Relaxed structures: BaCdOPo

In BaCdOPo, every Cd atom was replaced by Mg or Zn. Each began in the structure of BaCdOPo, and the atoms and the lattice relaxed within its symmetry.

BaCdOPo (P63mc), relaxed in PBEsol+U (VASP):
{"group": "P6_3mc", "cell": {"a": 4.454, "c": 13.327}, "sites": [["Ba", "2b", "1/3", "2/3", 0.0026], ["Cd", "2a", 0, 0, 0.2002], ["O", "2a", 0, 0, 0.0398], ["Po", "2b", "1/3", "2/3", 0.2955]]}

BaCdOPo (P63mc), relaxed in r2SCAN+rVV10 (our DFT code):
{"group": "P6_3mc", "cell": {"a": 4.484, "c": 13.335}, "sites": [["Ba", "2b", "1/3", "2/3", 0.0014], ["Cd", "2a", 0, 0, 0.2002], ["O", "2a", 0, 0, 0.0409], ["Po", "2b", "1/3", "2/3", 0.2955]]}

BaMgOPo (P63mc), relaxed in PBEsol (our DFT code):
{"group": "P6_3mc", "cell": {"a": 4.416, "c": 13.132}, "sites": [["Ba", "2b", "1/3", "2/3", 0.9986], ["Mg", "2a", 0, 0, 0.1957], ["O", "2a", 0, 0, 0.0508], ["Po", "2b", "1/3", "2/3", 0.2929]]}

BaMgOPo (P63mc), relaxed in PBEsol+U (VASP):
{"group": "P6_3mc", "cell": {"a": 4.412, "c": 13.132}, "sites": [["Ba", "2b", "1/3", "2/3", 0.9985], ["Mg", "2a", 0, 0, 0.1957], ["O", "2a", 0, 0, 0.0508], ["Po", "2b", "1/3", "2/3", 0.2929]]}

BaMgOPo (P63mc), relaxed in r2SCAN+rVV10 (our DFT code):
{"group": "P6_3mc", "cell": {"a": 4.443, "c": 13.149}, "sites": [["Ba", "2b", "1/3", "2/3", 0.9981], ["Mg", "2a", 0, 0, 0.1962], ["O", "2a", 0, 0, 0.0523], ["Po", "2b", "1/3", "2/3", 0.2915]]}

BaZnOPo (P63mc), relaxed in PBEsol (our DFT code):
{"group": "P6_3mc", "cell": {"a": 4.343, "c": 12.888}, "sites": [["Ba", "2b", "1/3", "2/3", 0.0034], ["O", "2a", 0, 0, 0.051], ["Po", "2b", "1/3", "2/3", 0.2859], ["Zn", "2a", 0, 0, 0.1977]]}

BaZnOPo (P63mc), relaxed in PBEsol+U (VASP):
{"group": "P6_3mc", "cell": {"a": 4.325, "c": 12.806}, "sites": [["Ba", "2b", "1/3", "2/3", 0.0023], ["O", "2a", 0, 0, 0.0543], ["Po", "2b", "1/3", "2/3", 0.2847], ["Zn", "2a", 0, 0, 0.1967]]}

BaZnOPo (P63mc), relaxed in r2SCAN+rVV10 (our DFT code):
{"group": "P6_3mc", "cell": {"a": 4.365, "c": 12.921}, "sites": [["Ba", "2b", "1/3", "2/3", 0.0023], ["O", "2a", 0, 0, 0.052], ["Po", "2b", "1/3", "2/3", 0.2856], ["Zn", "2a", 0, 0, 0.1981]]}
